Relaxed point defects in MoN2O8 (P21/c)

Each is one defect in a periodic cell, named by the atoms that it adds and removes. Nearby atoms may have rearranged, and its site needn't be the most stable one. Unless it was free, the lattice is the bulk crystal's, which may come from another functional.

C in place of one N atom (CMo8N15O64, charge -1), loosely relaxed in r2SCAN+rVV10:
88
Lattice="8.2932 -5.1554 0.0301 8.2932 5.1554 0.0301 2.8191 0 13.5762" pbc="T T T"
O 11.129 -2.113 0.257
O 11.182 3.01 0.308
N 6.201 -3.496 0.562
N 6.198 1.717 0.604
O 7.278 -2.882 0.956
O 7.272 2.322 1.002
O 14.373 0.518 1.236
O 6.068 0.569 1.232
O 0.659 0.022 1.254
O 8.926 0.053 1.266
Mo 7.86 -4.442 2.333
O 3.272 -0.094 2.435
Mo 7.859 0.731 2.355
O 11.558 -0.116 2.458
O 9.202 -2.736 2.648
O 9.21 2.427 2.678
O 4.649 -1.794 2.791
O 12.942 -1.807 2.83
N 4.119 -0.639 3.085
N 12.409 -0.65 3.112
O 7.198 -0.658 3.187
O 15.487 -0.663 3.219
O 6.647 -3.237 3.63
N 9.716 -3.216 3.732
O 6.652 1.921 3.658
N 9.726 1.933 3.754
O 9.187 -4.369 4.03
O 9.196 0.775 4.039
O 4.636 -0.154 4.165
O 12.927 -0.151 4.185
O 10.561 -2.668 4.383
O 10.573 2.471 4.41
Mo 5.981 -1.859 4.476
Mo 14.277 -1.845 4.519
O 13.201 -2.52 5.599
O 7.765 -2.032 5.615
O 13.197 2.611 5.576
O 7.764 3.149 5.631
O 6.565 -0.274 5.837
O 14.86 -0.245 5.86
N 7.634 -0.885 6.241
N 15.93 -0.849 6.273
O 2.707 0.448 6.546
O 11.027 0.441 6.634
O 8.399 -0.465 7.052
O 16.695 -0.419 7.076
N 3.468 0.866 7.37
N 11.791 0.88 7.451
O 4.54 0.263 7.758
O 12.873 0.27 7.825
O 11.613 -3.151 8.029
O 6.15 -2.549 7.998
O 6.158 2.52 8.012
O 11.646 2.006 8.069
Mo 5.116 1.872 9.15
O 8.823 -2.508 9.19
Mo 13.547 1.821 9.201
O 8.792 2.756 9.231
O 6.509 0.185 9.444
O 14.743 0.204 9.457
O 10.163 -0.79 9.59
O 10.235 4.396 9.586
N 9.649 -1.964 9.865
N 9.66 3.265 9.883
O 12.742 -1.896 9.991
O 12.768 3.205 10.082
O 3.952 0.661 10.401
O 12.111 0.674 10.448
N 7.008 0.679 10.525
C 15.33 0.666 10.568
O 6.455 1.826 10.818
O 14.761 1.861 10.823
O 10.166 -2.45 10.941
O 10.162 2.753 10.955
O 16.193 0.11 11.206
O 7.862 0.155 11.183
Mo 11.605 4.38 11.233
Mo 11.49 -0.712 11.265
O 5.093 -0.602 12.394
O 13.283 -0.549 12.413
O 10.443 -0.068 12.404
O 18.889 -0.131 12.441
O 12.118 -2.334 12.622
O 12.167 2.811 12.68
N 13.172 -1.701 13.018
N 13.238 3.421 13.055
O 8.25 -3.084 13.333
O 8.25 2.138 13.373

C in place of one N atom (CMo8N15O64, charge +1), loosely relaxed in r2SCAN+rVV10:
88
Lattice="8.2932 -5.1554 0.0301 8.2932 5.1554 0.0301 2.8191 0 13.5762" pbc="T T T"
O 11.125 -2.104 0.267
O 11.185 3.033 0.251
N 6.199 -3.554 0.55
N 6.194 1.726 0.607
O 7.238 -2.89 0.935
O 7.276 2.328 0.998
O 0.636 0.026 1.228
O 8.907 0.031 1.246
O 14.374 0.479 1.231
O 6.065 0.58 1.229
Mo 7.869 0.737 2.342
Mo 7.877 -4.442 2.354
O 3.257 -0.102 2.437
O 11.577 -0.114 2.474
O 9.21 -2.732 2.637
O 9.227 2.411 2.652
O 4.638 -1.799 2.786
O 12.962 -1.806 2.841
N 12.421 -0.653 3.129
N 4.103 -0.648 3.084
O 15.511 -0.657 3.248
O 7.185 -0.64 3.201
O 6.641 -3.224 3.584
N 9.728 -3.202 3.725
O 6.662 1.928 3.653
N 9.737 1.924 3.739
O 9.195 -4.357 4.03
O 9.198 0.771 4.025
O 4.621 -0.168 4.169
O 12.931 -0.167 4.217
O 10.572 -2.655 4.374
O 10.579 2.464 4.396
Mo 5.966 -1.855 4.465
Mo 14.27 -1.856 4.538
O 13.217 -2.561 5.62
O 7.766 -2.045 5.584
O 13.224 2.591 5.591
O 7.768 3.139 5.653
O 6.567 -0.291 5.839
O 14.856 -0.26 5.887
N 7.643 -0.907 6.221
N 15.919 -0.873 6.307
O 2.695 0.416 6.541
O 11.025 0.438 6.591
O 8.412 -0.495 7.033
O 16.664 -0.455 7.139
N 3.449 0.847 7.357
N 11.798 0.855 7.4
O 12.87 0.248 7.789
O 4.528 0.25 7.762
O 11.597 -3.166 8.011
O 6.207 -2.629 8.024
O 11.663 2.003 8.021
O 6.144 2.555 8.034
Mo 5.099 1.842 9.119
Mo 13.46 1.837 9.153
O 8.787 -2.494 9.262
O 8.827 2.641 9.292
O 6.458 0.171 9.434
O 10.162 -0.792 9.608
O 14.736 0.161 9.627
O 10.212 4.339 9.631
N 9.629 -1.943 9.91
N 9.67 3.188 9.941
O 12.69 -1.942 10
O 12.763 3.211 9.997
O 3.883 0.639 10.415
O 12.177 0.637 10.407
N 6.972 0.667 10.516
C 15.269 0.757 10.647
O 6.424 1.817 10.803
O 14.72 1.901 10.932
O 10.143 -2.416 11.001
O 10.181 2.724 11.033
O 7.825 0.139 11.167
Mo 11.5 -0.734 11.287
O 16.244 0.29 11.259
Mo 11.519 4.427 11.319
O 5.061 -0.579 12.342
O 13.295 -0.548 12.401
O 10.462 -0.015 12.376
O 18.795 -0.022 12.458
O 12.098 -2.302 12.648
O 12.142 2.836 12.656
N 13.176 -1.688 13.034
N 13.229 3.441 13.021
O 8.256 -3.189 13.273
O 8.248 2.154 13.377

C in place of one N atom (CMo8N15O64, atomic moments summing to 0.9 μB), loosely relaxed in r2SCAN+rVV10:
88
Lattice="8.2932 -5.1554 0.0301 8.2932 5.1554 0.0301 2.8191 0 13.5762" pbc="T T T"
O 11.138 -2.121 0.271
O 11.182 3.014 0.266
N 6.212 -3.517 0.555
N 6.205 1.722 0.603
O 7.26 -2.877 0.958
O 7.28 2.325 0.998
O 0.639 0.032 1.232
O 14.378 0.507 1.229
O 6.068 0.576 1.225
O 8.918 0.047 1.252
Mo 7.87 -4.447 2.356
O 3.262 -0.105 2.43
Mo 7.865 0.724 2.356
O 11.566 -0.117 2.46
O 9.207 -2.737 2.656
O 9.221 2.415 2.675
O 4.637 -1.805 2.788
O 12.947 -1.811 2.83
N 12.412 -0.655 3.116
N 4.108 -0.649 3.081
O 7.197 -0.664 3.183
O 15.503 -0.67 3.23
O 6.634 -3.246 3.613
N 9.724 -3.217 3.739
O 6.65 1.914 3.652
N 9.731 1.922 3.754
O 9.195 -4.373 4.036
O 9.196 0.765 4.038
O 4.627 -0.165 4.161
O 12.925 -0.164 4.196
O 10.568 -2.671 4.391
O 10.576 2.458 4.414
Mo 5.973 -1.866 4.463
Mo 14.273 -1.861 4.519
O 13.215 -2.541 5.615
O 7.771 -2.035 5.591
O 13.218 2.606 5.596
O 7.77 3.142 5.629
O 6.569 -0.279 5.829
O 14.859 -0.257 5.868
N 7.643 -0.89 6.219
N 15.929 -0.863 6.275
O 2.72 0.433 6.56
O 11.02 0.426 6.61
O 8.413 -0.473 7.028
O 16.69 -0.437 7.088
N 11.787 0.848 7.422
N 3.479 0.86 7.375
O 12.859 0.248 7.824
O 4.554 0.259 7.774
O 11.63 -3.149 8.025
O 6.188 -2.626 8.027
O 11.651 1.998 8.04
O 6.183 2.547 8.031
Mo 5.133 1.861 9.13
O 8.83 -2.474 9.216
Mo 13.449 1.849 9.181
O 8.846 2.674 9.258
O 6.493 0.172 9.446
O 10.198 -0.773 9.591
O 14.809 0.171 9.554
O 10.219 4.375 9.619
N 9.67 -1.934 9.877
N 9.691 3.216 9.913
O 12.749 -1.916 9.994
O 12.76 3.243 9.977
O 3.92 0.663 10.427
O 12.182 0.666 10.447
N 7.005 0.667 10.523
C 15.258 0.761 10.591
O 6.465 1.821 10.812
O 14.74 1.885 10.911
O 10.182 -2.425 10.957
O 10.203 2.732 10.995
O 7.857 0.137 11.178
Mo 11.525 -0.723 11.276
O 16.205 0.219 11.266
Mo 11.559 4.433 11.294
O 5.07 -0.575 12.377
O 13.317 -0.557 12.414
O 10.47 -0.052 12.382
O 18.8 -0.04 12.431
O 12.12 -2.318 12.64
O 12.153 2.835 12.648
N 13.189 -1.704 13.035
N 13.233 3.436 13.034
O 8.276 -3.132 13.286
O 8.258 2.147 13.369

As in place of one Mo atom (AsMo7N16O64, charge -1), loosely relaxed in r2SCAN+rVV10:
88
Lattice="8.2932 -5.1554 0.0301 8.2932 5.1554 0.0301 2.8191 0 13.5762" pbc="T T T"
O 11.12 -2.143 0.252
O 11.087 3.174 0.382
N 6.092 -3.318 0.58
N 6.169 1.691 0.62
O 6.942 -2.446 0.764
O 7.237 2.313 1.001
O 8.869 -4.666 1.194
O 8.887 0.093 1.227
O 6.046 0.552 1.253
O 14.467 0.722 1.402
As 7.806 -4.516 2.422
O 11.585 -0.117 2.386
Mo 7.852 0.731 2.373
O 3.301 -0.2 2.539
O 9.229 2.411 2.672
O 9.451 -2.323 2.816
O 4.718 -1.888 2.801
O 12.949 -1.814 2.795
N 12.436 -0.644 3.048
N 4.167 -0.75 3.149
O 7.225 -0.682 3.197
O 15.52 -0.743 3.238
O 6.832 -3.291 3.492
N 9.833 -3.102 3.69
O 6.647 1.864 3.655
N 9.759 1.907 3.734
O 9.124 -4.252 3.846
O 9.217 0.756 4.028
O 12.968 -0.119 4.1
O 4.708 -0.306 4.237
O 10.774 -2.943 4.449
Mo 6.109 -1.959 4.41
Mo 14.346 -1.81 4.433
O 10.63 2.428 4.374
O 13.394 2.433 5.532
O 13.279 -2.367 5.607
O 7.892 -2.107 5.573
O 7.8 3.132 5.637
O 6.621 -0.408 5.844
O 14.946 -0.225 5.855
N 7.712 -0.989 6.226
N 15.975 -0.876 6.279
O 2.677 0.419 6.571
O 10.991 0.479 6.561
O 8.457 -0.56 7.056
O 16.727 -0.486 7.128
N 3.455 0.859 7.357
N 11.758 0.891 7.376
O 4.546 0.269 7.736
O 12.821 0.272 7.777
O 11.611 -3.148 8.011
O 6.183 -2.618 8.043
O 11.633 2.039 8.002
O 6.187 2.537 8.049
Mo 5.105 1.853 9.116
Mo 13.412 1.849 9.161
O 8.809 -2.499 9.254
O 8.847 2.607 9.272
O 14.737 0.129 9.43
O 6.461 0.155 9.436
O 10.173 -0.788 9.604
O 10.203 4.328 9.599
N 9.648 -1.944 9.907
N 9.683 3.177 9.917
O 12.724 -1.924 9.986
O 12.76 3.223 10.02
O 12.184 0.649 10.426
O 3.89 0.652 10.392
N 6.964 0.639 10.523
N 15.27 0.592 10.512
O 14.752 1.748 10.829
O 6.431 1.793 10.814
O 10.159 -2.415 10.994
O 10.193 2.723 11.014
O 16.119 0.03 11.142
O 7.805 0.094 11.182
Mo 11.509 -0.719 11.296
Mo 11.514 4.448 11.311
O 13.299 -0.557 12.414
O 4.986 -0.471 12.43
O 10.449 -0.004 12.365
O 18.702 -0.008 12.364
O 12.083 -2.304 12.641
O 12.103 2.913 12.711
N 13.166 -1.712 13.036
N 13.154 3.558 13.12
O 16.284 1.852 13.391
O 8.218 2.097 13.378

As in place of one Mo atom (AsMo7N16O64, charge +1), loosely relaxed in r2SCAN+rVV10:
88
Lattice="8.2932 -5.1554 0.0301 8.2932 5.1554 0.0301 2.8191 0 13.5762" pbc="T T T"
O 11.191 -2.079 0.235
N 6.17 -2.961 0.31
O 11.208 2.824 0.313
N 6.164 1.609 0.559
O 7.021 -2.236 0.75
O 7.254 2.213 0.926
O 8.896 -0.029 1.245
O 6.042 0.474 1.21
O 14.298 0.875 1.16
O 8.834 -4.119 1.871
Mo 7.844 0.69 2.311
O 3.252 -0.29 2.414
O 9.381 -3.006 2.527
O 11.399 -0.25 2.489
As 15.452 0.707 2.46
O 9.175 2.37 2.606
O 4.712 -1.918 2.798
O 12.75 -1.965 2.867
O 15.349 -0.841 2.986
N 4.122 -0.783 3.059
N 12.278 -0.78 3.106
O 7.18 -0.716 3.191
O 6.582 1.842 3.595
O 6.803 -3.331 3.66
N 9.695 1.897 3.694
N 9.802 -3.446 3.975
O 9.151 0.754 4.008
O 4.63 -0.252 4.139
O 12.898 -0.223 4.107
O 9.377 -4.516 4.308
O 10.553 2.441 4.326
O 10.453 -2.589 4.486
Mo 14.204 -1.937 4.473
Mo 6.017 -1.81 4.48
O 13.26 2.592 5.547
O 7.717 3.058 5.546
O 13.162 -2.614 5.581
O 7.757 -2 5.637
O 6.518 -0.268 5.82
O 14.834 -0.321 5.758
N 15.899 -0.94 6.182
N 7.606 -0.854 6.258
O 2.744 0.375 6.634
O 10.939 0.544 6.592
O 16.662 -0.514 6.989
O 8.337 -0.408 7.074
N 11.734 0.95 7.387
N 3.503 0.804 7.451
O 12.816 0.333 7.734
O 4.578 0.204 7.847
O 6.167 -2.561 7.988
O 11.624 2.086 8.03
O 6.199 2.489 8.016
O 11.654 -3.205 8.095
Mo 13.438 1.889 9.138
O 8.854 -2.481 9.214
Mo 5.183 1.83 9.167
O 8.871 2.82 9.29
O 14.781 0.177 9.38
O 6.542 0.146 9.477
O 10.235 -0.784 9.561
O 10.278 4.477 9.724
N 9.705 -1.939 9.859
O 12.817 -1.92 10.002
O 12.8 3.249 10.03
N 9.722 3.318 9.967
O 12.217 0.669 10.386
N 15.305 0.629 10.47
O 4.024 0.659 10.547
N 7.076 0.657 10.535
O 6.55 1.821 10.812
O 14.781 1.784 10.792
O 10.231 -2.421 10.938
O 10.228 2.784 11.03
O 16.147 0.068 11.11
Mo 11.561 -0.704 11.24
O 7.936 0.13 11.183
Mo 11.63 4.425 11.376
O 10.51 -0.019 12.342
O 13.356 -0.525 12.373
O 5.155 -0.687 12.488
O 12.148 -2.272 12.642
O 18.961 -0.067 12.606
O 12.194 2.738 12.666
O 8.229 -2.928 12.984
N 13.23 -1.663 13.009
N 13.278 3.301 13.085
O 8.205 2.026 13.34

As in place of one Mo atom (AsMo7N16O64, atomic moments summing to 0.9 μB), loosely relaxed in r2SCAN+rVV10:
88
Lattice="8.2932 -5.1554 0.0301 8.2932 5.1554 0.0301 2.8191 0 13.5762" pbc="T T T"
O 5.953 -2.844 0.087
O 11.021 -2.172 0.271
O 11.186 3.157 0.321
N 13.725 1.234 0.379
N 6.234 1.872 0.615
O 7.334 2.443 0.998
O 14.271 0.382 1.142
O 8.957 0.159 1.177
O 6.093 0.716 1.22
O 8.623 -4.202 1.33
Mo 7.919 0.822 2.302
O 3.254 -0.141 2.417
O 11.704 -0.049 2.6
O 9.331 2.453 2.622
O 4.704 -1.802 2.694
As 8.066 -4.351 2.844
O 13.078 -1.753 2.933
N 4.143 -0.666 3.013
O 9.607 -2.117 3.071
O 7.235 -0.598 3.1
N 12.569 -0.592 3.228
O 6.817 -3.222 3.404
O 15.753 -0.649 3.411
N 9.833 1.934 3.694
O 6.81 1.965 3.68
N 10.005 -2.826 3.978
O 9.272 0.79 3.968
O 9.315 -4.065 4.146
O 4.702 -0.176 4.079
Mo 6.082 -1.805 4.321
O 13.13 -0.095 4.282
O 10.696 2.444 4.351
Mo 14.478 -1.789 4.574
O 10.887 -2.639 4.776
O 13.349 2.596 5.422
O 7.825 -1.992 5.522
O 13.435 -2.466 5.688
O 6.559 -0.283 5.723
O 7.933 3.124 5.753
O 15.059 -0.251 6.017
N 7.632 -0.871 6.171
N 16.105 -0.898 6.423
O 2.836 0.259 6.511
O 10.915 0.466 6.54
O 8.33 -0.445 7.031
O 16.862 -0.51 7.262
N 3.564 0.73 7.332
N 11.703 0.873 7.339
O 12.776 0.253 7.704
O 4.64 0.161 7.777
O 11.673 -3.269 7.948
O 6.13 -2.636 7.94
O 11.591 2.015 7.975
O 6.235 2.456 8.078
O 8.815 -2.488 9.123
Mo 5.13 1.79 9.136
Mo 13.399 1.821 9.093
O 14.725 0.099 9.335
O 8.853 2.522 9.297
O 10.171 -0.782 9.53
O 6.492 0.112 9.531
O 10.222 4.239 9.597
N 9.639 -1.944 9.803
O 12.708 -1.978 9.946
N 9.7 3.091 9.927
O 12.77 3.181 9.992
O 3.867 0.607 10.385
O 12.196 0.61 10.377
N 15.314 0.581 10.378
N 6.971 0.636 10.61
O 14.809 1.739 10.707
O 10.128 -2.433 10.893
O 6.41 1.788 10.861
O 16.202 0.037 10.969
O 10.222 2.642 11.02
Mo 11.492 -0.753 11.224
O 7.813 0.127 11.295
Mo 11.53 4.383 11.286
O 10.456 -0.041 12.323
O 13.277 -0.633 12.353
O 5.006 -0.495 12.404
O 18.719 -0.11 12.37
O 12.012 -2.339 12.616
O 12.192 2.843 12.677
N 13.098 -1.757 13.012
N 13.224 3.519 13.072
O 8.281 2.329 13.408
O 15.435 0.878 13.508

V in place of one Mo atom (Mo7N16O64V, charge -1), loosely relaxed in r2SCAN+rVV10:
88
Lattice="8.2932 -5.1554 0.0301 8.2932 5.1554 0.0301 2.8191 0 13.5762" pbc="T T T"
O 11.138 -2.147 0.266
O 11.135 3.063 0.298
N 6.195 1.701 0.601
N 6.22 -3.498 0.657
O 7.298 -2.897 1.028
O 7.263 2.312 0.982
O 8.896 0.079 1.236
O 6.055 0.562 1.232
O 0.544 -0.013 1.253
O 14.375 0.527 1.301
V 7.877 -4.446 2.335
O 11.509 -0.161 2.426
O 3.268 -0.116 2.43
Mo 7.851 0.714 2.382
O 9.18 -2.813 2.618
O 9.238 2.406 2.677
O 4.647 -1.809 2.804
O 12.943 -1.806 2.796
N 12.391 -0.659 3.075
N 4.113 -0.649 3.094
O 7.211 -0.689 3.192
O 15.453 -0.636 3.251
O 6.674 1.9 3.623
O 6.634 -3.257 3.659
N 9.694 -3.302 3.693
N 9.748 1.909 3.75
O 9.165 -4.445 3.99
O 9.201 0.758 4.043
O 12.911 -0.121 4.12
O 4.622 -0.16 4.17
O 10.552 -2.756 4.342
Mo 14.365 -1.777 4.411
O 10.606 2.432 4.405
Mo 5.986 -1.89 4.469
O 13.292 -2.344 5.59
O 7.788 -2.009 5.621
O 13.234 2.606 5.636
O 7.832 3.177 5.598
O 6.582 -0.252 5.844
O 14.94 -0.208 5.877
N 7.647 -0.861 6.234
N 15.988 -0.845 6.264
O 2.72 0.489 6.511
O 11.017 0.45 6.58
O 8.417 -0.439 7.05
O 16.751 -0.454 7.105
N 3.479 0.903 7.329
N 11.778 0.871 7.393
O 4.546 0.287 7.738
O 12.851 0.267 7.798
O 11.643 -3.11 7.994
O 11.641 2.017 8.023
O 6.21 2.547 8.042
O 6.201 -2.615 8.05
Mo 5.127 1.865 9.106
O 8.829 -2.469 9.227
Mo 13.425 1.854 9.16
O 8.837 2.671 9.248
O 6.472 0.161 9.426
O 14.772 0.156 9.478
O 10.206 -0.772 9.598
O 10.211 4.374 9.601
N 9.676 -1.93 9.883
N 9.683 3.219 9.898
O 12.753 -1.913 9.985
O 12.758 3.238 9.997
O 3.915 0.663 10.403
N 6.986 0.646 10.507
O 12.205 0.66 10.452
N 15.288 0.646 10.557
O 6.457 1.801 10.799
O 14.757 1.803 10.846
O 10.191 -2.423 10.959
O 10.198 2.738 10.981
O 7.832 0.102 11.16
O 16.135 0.106 11.209
Mo 11.539 -0.727 11.284
Mo 11.54 4.445 11.29
O 13.321 -0.566 12.421
O 5.024 -0.529 12.403
O 10.466 -0.045 12.365
O 18.756 -0.022 12.385
O 12.118 -2.322 12.633
O 12.124 2.865 12.655
N 13.191 -1.719 13.039
N 13.19 3.48 13.063
O 8.262 -3.06 13.424
O 8.247 2.11 13.354

V in place of one Mo atom (Mo7N16O64V, charge +1), loosely relaxed in r2SCAN+rVV10:
88
Lattice="8.2932 -5.1554 0.0301 8.2932 5.1554 0.0301 2.8191 0 13.5762" pbc="T T T"
O 11.195 -2.15 0.222
O 11.231 2.937 0.244
N 6.232 1.625 0.549
N 6.248 -3.276 0.555
O 7.344 2.197 0.9
O 7.389 -2.727 0.964
O 6.075 0.506 1.221
O 8.918 -0.101 1.26
O 14.277 0.875 1.344
O 8.154 4.704 2.012
Mo 7.886 0.667 2.312
O 11.58 -0.141 2.438
V 7.679 -3.946 2.472
O 9.217 -2.706 2.528
O 3.187 -0.134 2.463
O 9.301 2.288 2.605
O 4.611 -1.79 2.846
O 12.967 -1.835 2.786
N 12.436 -0.682 3.072
N 4.061 -0.637 3.101
O 15.52 -0.512 3.111
O 7.149 -0.671 3.21
O 6.737 1.985 3.554
O 6.59 -3.24 3.702
N 9.713 -3.152 3.674
N 9.765 1.817 3.718
O 9.186 0.688 4.02
O 9.047 -4.174 4.056
O 12.974 -0.189 4.149
O 10.627 -2.639 4.245
O 4.603 -0.101 4.156
O 10.603 2.353 4.384
Mo 14.276 -1.887 4.497
Mo 5.927 -1.744 4.534
O 13.249 -2.66 5.54
O 7.71 -1.955 5.639
O 13.16 2.74 5.644
O 7.775 3.128 5.6
O 14.861 -0.268 5.777
O 6.525 -0.186 5.848
N 15.926 -0.873 6.232
N 7.602 -0.803 6.259
O 2.703 0.441 6.543
O 11.018 0.409 6.619
O 8.365 -0.38 7.06
O 16.657 -0.433 7.058
N 3.459 0.848 7.375
N 11.781 0.848 7.428
O 4.515 0.222 7.786
O 12.87 0.262 7.808
O 11.628 -3.159 8.02
O 6.166 -2.604 8.021
O 6.175 2.494 7.995
O 11.626 1.988 8.051
Mo 5.138 1.834 9.125
O 8.827 -2.449 9.205
Mo 13.436 1.865 9.177
O 8.819 2.754 9.297
O 6.485 0.139 9.438
O 14.803 0.187 9.503
O 10.218 -0.766 9.587
O 10.205 4.438 9.689
N 9.685 -1.927 9.859
O 12.782 -1.919 9.969
O 12.76 3.248 10.01
N 9.671 3.274 9.958
O 12.208 0.663 10.443
N 7.012 0.639 10.507
O 3.938 0.663 10.462
N 15.31 0.689 10.58
O 6.481 1.799 10.791
O 10.213 -2.439 10.921
O 14.764 1.844 10.855
O 10.197 2.762 11.021
O 7.865 0.107 11.158
O 16.158 0.166 11.245
Mo 11.555 -0.737 11.257
Mo 11.568 4.438 11.33
O 5.098 -0.601 12.425
O 13.356 -0.571 12.389
O 10.506 -0.088 12.385
O 12.172 -2.342 12.601
O 18.895 -0.052 12.557
O 12.197 2.787 12.633
N 13.239 -1.725 12.994
N 13.27 3.385 13.031
O 8.421 -2.869 13.224
O 8.283 2.052 13.325

V in place of one Mo atom (Mo7N16O64V, atomic moments summing to 0.8 μB), loosely relaxed in r2SCAN+rVV10:
88
Lattice="8.2932 -5.1554 0.0301 8.2932 5.1554 0.0301 2.8191 0 13.5762" pbc="T T T"
O 11.175 -2.131 0.25
O 11.157 3.042 0.274
N 6.254 -3.442 0.617
N 6.219 1.687 0.583
O 7.307 2.284 0.949
O 7.358 -2.846 0.963
O 6.075 0.557 1.235
O 0.501 -0.076 1.314
O 8.931 0.011 1.259
O 14.411 0.608 1.305
V 7.907 -4.293 2.286
Mo 7.879 0.71 2.346
O 3.282 -0.14 2.439
O 9.232 -2.751 2.531
O 11.55 -0.107 2.476
O 9.245 2.405 2.642
O 4.669 -1.833 2.794
O 12.93 -1.801 2.832
N 4.133 -0.678 3.09
N 12.391 -0.655 3.129
O 7.205 -0.659 3.201
O 15.445 -0.534 3.311
O 6.66 -3.29 3.639
N 9.725 -3.219 3.638
O 6.701 2.011 3.585
N 9.737 1.931 3.737
O 9.168 -4.339 3.949
O 9.189 0.784 4.041
O 4.649 -0.194 4.17
O 12.892 -0.178 4.225
O 10.574 -2.667 4.282
O 10.579 2.471 4.396
Mo 6.001 -1.912 4.47
Mo 14.248 -1.851 4.53
O 13.211 -2.601 5.597
O 7.799 -2.043 5.598
O 13.24 2.573 5.605
O 7.748 3.137 5.654
O 6.581 -0.302 5.846
O 14.826 -0.268 5.885
N 7.66 -0.901 6.231
N 15.904 -0.871 6.292
O 2.688 0.478 6.538
O 11.002 0.458 6.592
O 8.429 -0.48 7.041
O 16.661 -0.432 7.102
N 3.454 0.887 7.355
N 11.765 0.877 7.408
O 4.522 0.27 7.75
O 12.833 0.264 7.808
O 11.622 -3.124 8.015
O 6.19 -2.624 8.035
O 11.635 2.024 8.029
O 6.178 2.539 8.022
Mo 5.122 1.856 9.12
O 8.826 -2.467 9.235
Mo 13.428 1.855 9.167
O 8.832 2.679 9.24
O 6.473 0.159 9.424
O 14.775 0.159 9.486
O 10.205 -0.771 9.603
O 10.206 4.379 9.601
N 9.674 -1.929 9.89
N 9.677 3.222 9.894
O 12.758 -1.914 9.986
O 12.768 3.245 9.999
O 3.907 0.663 10.408
O 12.198 0.667 10.447
N 6.987 0.644 10.505
N 15.29 0.651 10.564
O 6.456 1.8 10.799
O 14.758 1.809 10.849
O 10.191 -2.422 10.966
O 10.193 2.737 10.975
O 7.832 0.101 11.159
O 16.136 0.114 11.22
Mo 11.542 -0.723 11.281
Mo 11.536 4.441 11.287
O 13.338 -0.555 12.411
O 5.026 -0.533 12.409
O 10.487 -0.054 12.389
O 18.771 -0.036 12.411
O 12.152 -2.322 12.625
O 12.143 2.845 12.636
N 13.22 -1.708 13.022
N 13.204 3.464 13.045
O 8.268 2.101 13.348
O 8.299 -3.015 13.389

Sb in place of one Mo atom (Mo7N16O64Sb, charge -1), loosely relaxed in r2SCAN+rVV10:
88
Lattice="8.2932 -5.1554 0.0301 8.2932 5.1554 0.0301 2.8191 0 13.5762" pbc="T T T"
O 11.155 -2.12 0.258
O 11.086 3.088 0.338
N 6.144 -3.333 0.56
N 6.18 1.674 0.621
O 7.197 -2.695 0.96
O 7.238 2.299 1.016
O 0.742 0.083 1.051
O 6.057 0.528 1.244
O 14.281 0.681 1.199
O 8.887 0.093 1.26
Sb 7.891 -4.378 2.294
O 11.485 -0.194 2.446
O 3.325 -0.144 2.434
Mo 7.837 0.722 2.405
O 9.236 -2.62 2.716
O 9.219 2.395 2.713
O 4.687 -1.86 2.783
O 12.908 -1.846 2.821
N 4.152 -0.702 3.089
N 12.367 -0.694 3.096
O 7.212 -0.716 3.203
O 15.418 -0.695 3.271
O 6.703 -3.306 3.582
O 6.642 1.846 3.659
N 9.757 -3.162 3.768
N 9.744 1.884 3.772
O 9.246 -4.324 4.049
O 12.893 -0.152 4.135
O 9.201 0.731 4.058
O 4.66 -0.246 4.189
O 10.62 -2.634 4.429
Mo 6.02 -1.917 4.443
Mo 14.361 -1.8 4.423
O 10.614 2.4 4.418
O 13.281 -2.358 5.605
O 7.811 -2.077 5.596
O 13.283 2.529 5.578
O 7.818 3.128 5.624
O 6.576 -0.346 5.831
O 14.943 -0.248 5.899
N 7.656 -0.941 6.225
N 15.988 -0.89 6.286
O 2.72 0.495 6.509
O 10.998 0.408 6.591
O 8.41 -0.512 7.044
O 16.759 -0.502 7.121
N 3.48 0.906 7.33
N 11.767 0.841 7.393
O 4.55 0.291 7.727
O 12.839 0.242 7.797
O 11.635 -3.115 8.003
O 6.186 -2.626 8.023
O 11.632 1.998 8
O 6.208 2.531 8.053
Mo 5.122 1.856 9.119
Mo 13.415 1.851 9.148
O 8.825 -2.478 9.242
O 8.836 2.655 9.26
O 6.477 0.154 9.436
O 14.768 0.152 9.474
O 10.197 -0.776 9.602
O 10.199 4.368 9.602
N 9.672 -1.934 9.894
N 9.677 3.215 9.906
O 12.751 -1.912 9.991
O 12.748 3.233 9.976
O 3.922 0.655 10.394
O 12.197 0.664 10.441
N 6.988 0.642 10.517
N 15.28 0.647 10.551
O 6.454 1.795 10.812
O 14.747 1.805 10.834
O 10.192 -2.422 10.97
O 10.193 2.745 10.995
O 7.836 0.102 11.171
O 16.126 0.111 11.21
Mo 11.536 -0.718 11.287
Mo 11.533 4.449 11.301
O 5.031 -0.541 12.384
O 13.323 -0.544 12.414
O 10.468 -0.038 12.373
O 18.746 0.009 12.37
O 12.124 -2.304 12.64
O 12.091 2.885 12.672
N 13.199 -1.698 13.036
N 13.162 3.497 13.08
O 8.209 -2.916 13.294
O 8.231 2.079 13.375
